Relaxed structures: P63/mmc Ti2AlN(0001) on F-43m AlAs(111)A

7 cells of Ti2AlN(0001) on 4 of AlAs(111)A, with [1-540] along [10-1]; the film is strained by +1.8% and +1.8% in the plane and −0.9% along its normal. The learned potential PET-MAD placed the film on the substrate, for up to three pairs of terminations. DFT then relaxed up to 6 Å on each side of the interface, with the rest of the substrate held and the rest of the film rigid, and the same atoms of each slab alone.

The interface (42 Al, 28 As, 14 N and 28 Ti atoms), relaxed in r2SCAN+rVV10:
112
Lattice="8.0146 0 0 4.0073 6.9409 0 0 0 48" pbc="T T F"
Al 8.012 4.636 6.925
As 4.006 2.316 7.689
As 8.014 2.434 7.922
As 6.104 5.73 7.925
As 9.919 5.732 7.923
Al 8.009 0.007 8.426
Al 4.006 0.179 8.811
Al 2.153 3.388 8.808
Al 5.858 3.384 8.808
As 0 0 11.003
As 4.008 0.005 11.236
As 2.009 3.467 11.234
As 6.006 3.466 11.234
Al 2.004 1.157 11.983
Al 6.011 1.157 11.983
Al 4.007 4.627 11.983
Al 8.015 4.627 11.983
As 2.004 1.157 14.437
As 6.011 1.157 14.437
As 4.007 4.627 14.437
As 8.015 4.627 14.437
Al 4.007 2.314 15.255
Al 8.015 2.314 15.255
Al 6.011 5.784 15.255
Al 10.018 5.784 15.255
As 4.007 2.314 17.709
As 8.015 2.314 17.709
As 6.011 5.784 17.709
As 10.018 5.784 17.709
Al 0 0 18.527
Al 4.007 0 18.527
Al 2.004 3.47 18.527
Al 6.011 3.47 18.527
As 0 0 20.981
As 4.007 0 20.981
As 2.004 3.47 20.981
As 6.011 3.47 20.981
Al 2.004 1.157 21.799
Al 6.011 1.157 21.799
Al 4.007 4.627 21.799
Al 8.015 4.627 21.799
As 2.055 1.199 24.181
As 6.26 1.199 24.287
As 4.074 4.714 24.253
As 8.058 4.723 24.315
Al 4.151 2.319 24.724
Al 6.064 5.9 25.139
Al 10.088 5.824 25.199
Al 8.241 2.461 25.28
As 3.819 2.306 27.074
Al 9.486 2.904 27.563
As 5.97 6.269 27.705
Al 4.515 0.119 27.761
Al 5.598 3.755 27.799
As 10.432 5.339 27.774
As 7.126 1.71 27.949
Ti 1.009 1.22 29.833
Ti 3.915 2.197 29.761
Ti 4.471 5.175 29.845
Ti 6.16 0.203 29.913
Ti 9.598 4.182 29.974
Ti 7.315 6.128 29.962
Ti 6.776 3.166 30.053
N 2.75 0.863 30.987
N 3.314 3.845 30.989
N 11.905 6.823 31.009
N 5.596 1.856 31.058
N 8.491 2.832 31.091
N 6.153 4.835 31.083
N 9.032 5.833 31.074
Ti 4.446 0.548 32.187
Ti 7.334 1.506 32.202
Ti 2.19 2.502 32.169
Ti 4.99 3.518 32.184
Ti 7.893 4.509 32.232
Ti 10.763 5.494 32.189
Ti 5.588 6.494 32.178
Al 6.173 0.206 34.41
Al 1.02 1.197 34.41
Al 3.883 2.189 34.41
Al 6.745 3.18 34.41
Al 9.607 4.172 34.41
Al 4.455 5.164 34.41
Al 7.318 6.155 34.41
Ti 4.454 0.534 36.602
Ti 7.316 1.526 36.602
Ti 2.164 2.517 36.602
Ti 5.026 3.509 36.602
Ti 7.889 4.5 36.602
Ti 10.751 5.492 36.602
Ti 5.599 6.484 36.602
N 2.737 0.865 37.737
N 5.599 1.856 37.737
N 8.462 2.848 37.737
N 3.309 3.839 37.737
N 6.172 4.831 37.737
N 9.034 5.822 37.737
N 11.897 6.814 37.737
Ti 6.173 0.201 38.893
Ti 1.021 1.193 38.893
Ti 3.883 2.184 38.893
Ti 6.746 3.176 38.893
Ti 9.608 4.167 38.893
Ti 4.456 5.159 38.893
Ti 7.318 6.15 38.893
Al 4.462 0.529 41.107
Al 7.324 1.52 41.107
Al 2.172 2.512 41.107
Al 5.034 3.503 41.107
Al 7.896 4.495 41.107
Al 10.759 5.486 41.107
Al 5.606 6.478 41.107

The strained slab of P63/mmc Ti2AlN(0001) alone (14 Al, 14 N and 28 Ti atoms), relaxed in r2SCAN+rVV10:
56
Lattice="8.0146 0 0 4.0073 6.9409 0 0 0 25.6" pbc="T T F"
Ti 6.348 0.308 7.201
Ti 1.196 1.3 7.201
Ti 4.058 2.292 7.201
Ti 6.92 3.283 7.201
Ti 9.783 4.275 7.201
Ti 4.63 5.266 7.201
Ti 7.493 6.258 7.201
N 2.905 0.963 8.306
N 5.767 1.955 8.306
N 8.63 2.946 8.306
N 3.477 3.938 8.306
N 6.34 4.929 8.306
N 9.202 5.921 8.306
N 4.05 6.912 8.306
Ti 4.619 0.627 9.458
Ti 7.482 1.619 9.458
Ti 2.329 2.611 9.458
Ti 5.192 3.602 9.458
Ti 8.054 4.594 9.458
Ti 10.917 5.585 9.458
Ti 5.764 6.577 9.458
Al 6.332 0.305 11.682
Al 1.18 1.296 11.682
Al 4.042 2.288 11.682
Al 6.904 3.279 11.682
Al 9.767 4.271 11.682
Al 4.614 5.262 11.682
Al 7.477 6.254 11.682
Ti 4.613 0.633 13.874
Ti 7.476 1.625 13.874
Ti 2.323 2.616 13.874
Ti 5.186 3.608 13.874
Ti 8.048 4.599 13.874
Ti 10.91 5.591 13.874
Ti 5.758 6.582 13.874
N 2.896 0.963 15.009
N 5.758 1.955 15.009
N 8.621 2.946 15.009
N 3.469 3.938 15.009
N 6.331 4.93 15.009
N 9.193 5.921 15.009
N 4.041 6.913 15.009
Ti 6.332 0.3 16.165
Ti 1.18 1.291 16.165
Ti 4.042 2.283 16.165
Ti 6.905 3.275 16.165
Ti 9.767 4.266 16.165
Ti 4.615 5.258 16.165
Ti 7.477 6.249 16.165
Al 4.621 0.627 18.378
Al 7.483 1.619 18.378
Al 2.331 2.611 18.378
Al 5.193 3.602 18.378
Al 8.056 4.594 18.378
Al 10.918 5.585 18.378
Al 5.766 6.577 18.378

The interface (42 Al, 28 As, 14 N and 28 Ti atoms), relaxed in r2SCAN+rVV10:
112
Lattice="8.0146 0 0 4.0073 6.9409 0 0 0 48" pbc="T T F"
As 4.052 2.343 6.732
As 7.966 2.342 6.733
As 6.01 5.733 6.732
Al 0.438 0.255 7.81
Al 3.571 0.254 7.81
Al 2.001 2.975 7.808
Al 6.008 3.475 7.782
As 6.01 3.473 10.243
As 10.016 3.497 10.213
As 8.032 6.933 10.216
As 12.004 6.933 10.216
Al 2.002 1.162 11.038
Al 6.01 1.178 11.031
Al 4.021 4.622 11.032
Al 7.997 4.621 11.032
As 2.004 1.157 13.495
As 6.011 1.157 13.495
As 4.007 4.627 13.495
As 8.015 4.627 13.495
Al 4.007 2.314 14.313
Al 8.015 2.314 14.313
Al 6.011 5.784 14.313
Al 10.018 5.784 14.313
As 4.007 2.314 16.767
As 8.015 2.314 16.767
As 6.011 5.784 16.767
As 10.018 5.784 16.767
Al 0 0 17.585
Al 4.007 0 17.585
Al 2.004 3.47 17.585
Al 6.011 3.47 17.585
As 0 0 20.039
As 4.007 0 20.039
As 2.004 3.47 20.039
As 6.011 3.47 20.039
Al 2.004 1.157 20.857
Al 6.011 1.157 20.857
Al 4.007 4.627 20.857
Al 8.015 4.627 20.857
As 2.004 1.157 23.311
As 6.011 1.157 23.311
As 4.007 4.627 23.311
As 8.015 4.627 23.311
Al 4.018 2.297 24.122
Al 8.015 2.315 24.102
Al 6.021 5.8 24.121
Al 10.002 5.786 24.124
As 4.062 2.248 26.565
As 8.017 2.32 26.576
As 9.958 5.787 26.569
As 6.056 5.854 26.561
Al 8 0.056 27.525
Al 1.991 3.413 27.516
Al 6.078 3.49 27.52
Al 8.028 6.94 27.58
As 4.004 4.62 28.553
Ti 8.025 2.325 30.014
Ti 2.314 0.331 30.149
Ti 5.147 1.319 30.146
Ti 8.594 5.31 30.146
Ti 2.83 3.325 30.28
Ti 5.723 4.263 30.282
Ti 11.482 6.305 30.276
N 4.005 0.001 31.304
N 6.853 1.036 31.282
N 1.689 1.947 31.288
N 4.578 2.965 31.34
N 7.481 3.964 31.287
N 10.293 4.962 31.341
N 5.158 5.959 31.335
Ti 0.561 0.687 32.444
Ti 6.313 2.63 32.446
Ti 9.133 3.619 32.444
Ti 3.428 1.635 32.463
Ti 4.002 4.627 32.504
Ti 6.88 5.624 32.459
Ti 9.71 6.62 32.463
Al 2.281 0.333 34.679
Al 5.143 1.324 34.679
Al 8.005 2.316 34.679
Al 2.853 3.308 34.679
Al 5.715 4.299 34.679
Al 8.578 5.291 34.679
Al 11.44 6.282 34.679
Ti 0.562 0.661 36.871
Ti 3.424 1.653 36.871
Ti 6.287 2.644 36.871
Ti 9.149 3.636 36.871
Ti 3.997 4.628 36.871
Ti 6.859 5.619 36.871
Ti 9.722 6.611 36.871
N 3.997 0 38.006
N 6.859 0.992 38.006
N 1.707 1.983 38.006
N 4.57 2.975 38.006
N 7.432 3.966 38.006
N 10.294 4.958 38.006
N 5.142 5.949 38.006
Ti 2.281 0.328 39.162
Ti 5.143 1.32 39.162
Ti 8.006 2.311 39.162
Ti 2.853 3.303 39.162
Ti 5.716 4.294 39.162
Ti 8.578 5.286 39.162
Ti 11.441 6.277 39.162
Al 0.57 0.656 41.376
Al 3.432 1.647 41.376
Al 6.294 2.639 41.376
Al 9.157 3.63 41.376
Al 4.004 4.622 41.376
Al 6.867 5.613 41.376
Al 9.729 6.605 41.376
